Relaxed crystal structures

Mn22GaB6 (Fm-3m), relaxed in r2SCAN:
{"group": "Fm-3m", "cell": {"a": 10.865}, "sites": [["Ga", "4a", 0, 0, 0], ["Mn", "8c", 0.25, 0.25, 0.25], ["Mn", "32f", 0.3823, 0.3823, 0.3823], ["Mn", "48h", 0, 0.1715, 0.1715], ["B", "24e", 0.2857, 0, 0]]}

Mn22SnB6 (Fm-3m), relaxed in r2SCAN:
{"group": "Fm-3m", "cell": {"a": 10.963}, "sites": [["Sn", "4a", 0, 0, 0], ["Mn", "8c", 0.25, 0.25, 0.25], ["Mn", "32f", 0.3825, 0.3825, 0.3825], ["Mn", "48h", 0, 0.1739, 0.1739], ["B", "24e", 0.2871, 0, 0]]}

Mn22PdB6 (Fm-3m), relaxed in r2SCAN:
{"group": "Fm-3m", "cell": {"a": 10.955}, "sites": [["Pd", "4a", 0, 0, 0], ["Mn", "8c", 0.25, 0.25, 0.25], ["Mn", "32f", 0.3823, 0.3823, 0.3823], ["Mn", "48h", 0, 0.1721, 0.1721], ["B", "24e", 0.2823, 0, 0]]}

Mn22AgB6 (Fm-3m), relaxed in r2SCAN:
{"group": "Fm-3m", "cell": {"a": 10.963}, "sites": [["Ag", "4a", 0, 0, 0], ["Mn", "8c", 0.25, 0.25, 0.25], ["Mn", "32f", 0.3825, 0.3825, 0.3825], ["Mn", "48h", 0, 0.1728, 0.1728], ["B", "24e", 0.2842, 0, 0]]}

MgMn22B6 (Fm-3m), relaxed in r2SCAN:
{"group": "Fm-3m", "cell": {"a": 10.89}, "sites": [["Mg", "4a", 0, 0, 0], ["Mn", "8c", 0.25, 0.25, 0.25], ["Mn", "32f", 0.3828, 0.3828, 0.3828], ["Mn", "48h", 0, 0.1728, 0.1728], ["B", "24e", 0.2809, 0, 0]]}

Mn22RuB6 (Cm), relaxed in r2SCAN:
{"group": "Cm", "cell": {"a": 10.9, "b": 10.911, "c": 7.738, "beta": 134.57}, "sites": [["Mn", "2a", 0, 0, 0], ["Mn", "2a", 0.0042, 0, 0.6855], ["Mn", "2a", 0.3384, 0, 0.6794], ["Mn", "2a", 0.6522, 0, 0.9826], ["Mn", "4b", 0.0045, 0.3814, 0.1004], ["Mn", "4b", 0.1688, 0.1681, 0.3324], ["Mn", "4b", 0.1739, 0.1686, 0.68], ["Mn", "4b", 0.2334, 0.3819, 0.5684], ["Mn", "4b", 0.2685, 0.1161, 0.1063], ["Mn", "4b", 0.3215, 0.3307, 0.9892], ["Mn", "4b", 0.3278, 0.3258, 0.3369], ["Mn", "4b", 0.4982, 0.121, 0.5662], ["Mn", "4b", 0.4997, 0.2546, 0.836], ["Ru", "2a", 0.9886, 0, 0.3342], ["B", "2a", 0.2855, 0, 0.3431], ["B", "2a", 0.2872, 0, 0.9129], ["B", "2a", 0.7137, 0, 0.761], ["B", "2a", 0.726, 0, 0.3451], ["B", "4b", 0.4997, 0.2211, 0.3275]]}

Mn22CuB6 (Fm-3m), relaxed in r2SCAN:
{"group": "Fm-3m", "cell": {"a": 10.846}, "sites": [["Cu", "4a", 0, 0, 0], ["Mn", "8c", 0.25, 0.25, 0.25], ["Mn", "32f", 0.3823, 0.3823, 0.3823], ["Mn", "48h", 0, 0.1706, 0.1706], ["B", "24e", 0.2836, 0, 0]]}

Mn22IrB6 (Fm-3m), relaxed in r2SCAN:
{"group": "Fm-3m", "cell": {"a": 10.959}, "sites": [["Ir", "4a", 0, 0, 0], ["Mn", "8c", 0.25, 0.25, 0.25], ["Mn", "32f", 0.3824, 0.3824, 0.3824], ["Mn", "48h", 0, 0.1711, 0.1711], ["B", "24e", 0.2854, 0, 0]]}

ReMn22B6 (Cm), relaxed in r2SCAN:
{"group": "Cm", "cell": {"a": 10.865, "b": 10.92, "c": 7.692, "beta": 134.53}, "sites": [["Re", "2a", 0, 0, 0], ["Mn", "2a", 0.0183, 0, 0.6681], ["Mn", "2a", 0.0279, 0, 0.363], ["Mn", "2a", 0.3518, 0, 0.3308], ["Mn", "2a", 0.6677, 0, 0.6461], ["Mn", "4b", 0.0201, 0.3821, 0.2359], ["Mn", "4b", 0.0207, 0.248, 0.5008], ["Mn", "4b", 0.0247, 0.3831, 0.7719], ["Mn", "4b", 0.1851, 0.1695, 0.3437], ["Mn", "4b", 0.186, 0.163, 0.9959], ["Mn", "4b", 0.2522, 0.3786, 0.2349], ["Mn", "4b", 0.2847, 0.1178, 0.7662], ["Mn", "4b", 0.3366, 0.3293, 0.6548], ["Mn", "4b", 0.348, 0.3207, 0.0064], ["B", "2a", 0.3028, 0, 0.5691], ["B", "2a", 0.3099, 0, 0.0027], ["B", "2a", 0.7355, 0, 0.4343], ["B", "2a", 0.766, 0, 0.014], ["B", "4b", 0.0108, 0.2765, 0.9891]]}

Mn22CoB6 (Fm-3m), relaxed in r2SCAN:
{"group": "Fm-3m", "cell": {"a": 10.882}, "sites": [["Co", "4a", 0, 0, 0], ["Mn", "8c", 0.25, 0.25, 0.25], ["Mn", "32f", 0.3821, 0.3821, 0.3821], ["Mn", "48h", 0, 0.1699, 0.1699], ["B", "24e", 0.2827, 0, 0]]}

Mn22CoB6 (C2), relaxed in r2SCAN:
{"group": "C2", "cell": {"a": 13.261, "b": 7.734, "c": 7.686, "beta": 125.16}, "sites": [["Mn", "2a", 0, 0, 0], ["Mn", "2a", 0, 0.3193, 0], ["Mn", "4c", 0, 0.6749, 0.6585], ["Mn", "4c", 0.1164, 0.1682, 0.8506], ["Mn", "4c", 0.1161, 0.1737, 0.3777], ["Mn", "4c", 0.1186, 0.9324, 0.6167], ["Mn", "4c", 0.1207, 0.4034, 0.6224], ["Mn", "4c", 0.1656, 0.8293, 0.9948], ["Mn", "4c", 0.1664, 0.8391, 0.3387], ["Mn", "4c", 0.1709, 0.4985, 0.3429], ["Mn", "4c", 0.176, 0.4863, 0.0109], ["Mn", "4c", 0.2481, 0.6687, 0.7537], ["Co", "2a", 0, 0.6512, 0], ["B", "4c", 0.0019, 0.9539, 0.7136], ["B", "4c", 0.0052, 0.3981, 0.7264], ["B", "4c", 0.2186, 0.1625, 0.7183]]}

Mn22GaB6 (F-43m), relaxed in r2SCAN:
{"group": "F-43m", "cell": {"a": 10.915}, "sites": [["Mn", "4a", 0, 0, 0], ["Ga", "4c", 0.25, 0.25, 0.25], ["Mn", "4d", 0.75, 0.75, 0.75], ["Mn", "16e", 0.3836, 0.3836, 0.3836], ["Mn", "16e", 0.6182, 0.6182, 0.6182], ["Mn", "48h", 0.1716, 0.1716, -0.0004], ["B", "24f", 0.2784, 0, 0]]}

Mn22GaB6 (Imm2), relaxed in r2SCAN:
{"group": "Imm2", "cell": {"a": 7.805, "b": 10.855, "c": 7.763}, "sites": [["Mn", "2a", 0, 0, 0], ["Ga", "2a", 0, 0, 0.3455], ["Mn", "2a", 0, 0, 0.6639], ["Mn", "4c", 0.3439, 0, -0.0082], ["Mn", "8e", 0.1759, 0.1688, 0.1639], ["Mn", "8e", 0.1709, 0.1705, 0.8243], ["Mn", "4d", 0, 0.2461, 0.4945], ["Mn", "4d", 0, 0.3792, 0.758], ["Mn", "4d", 0, 0.3798, 0.2326], ["Mn", "8e", 0.233, 0.3837, -0.0072], ["B", "4c", 0.2923, 0, 0.2731], ["B", "4c", 0.2814, 0, 0.7122], ["B", "4d", 0, 0.2773, -0.0026]]}
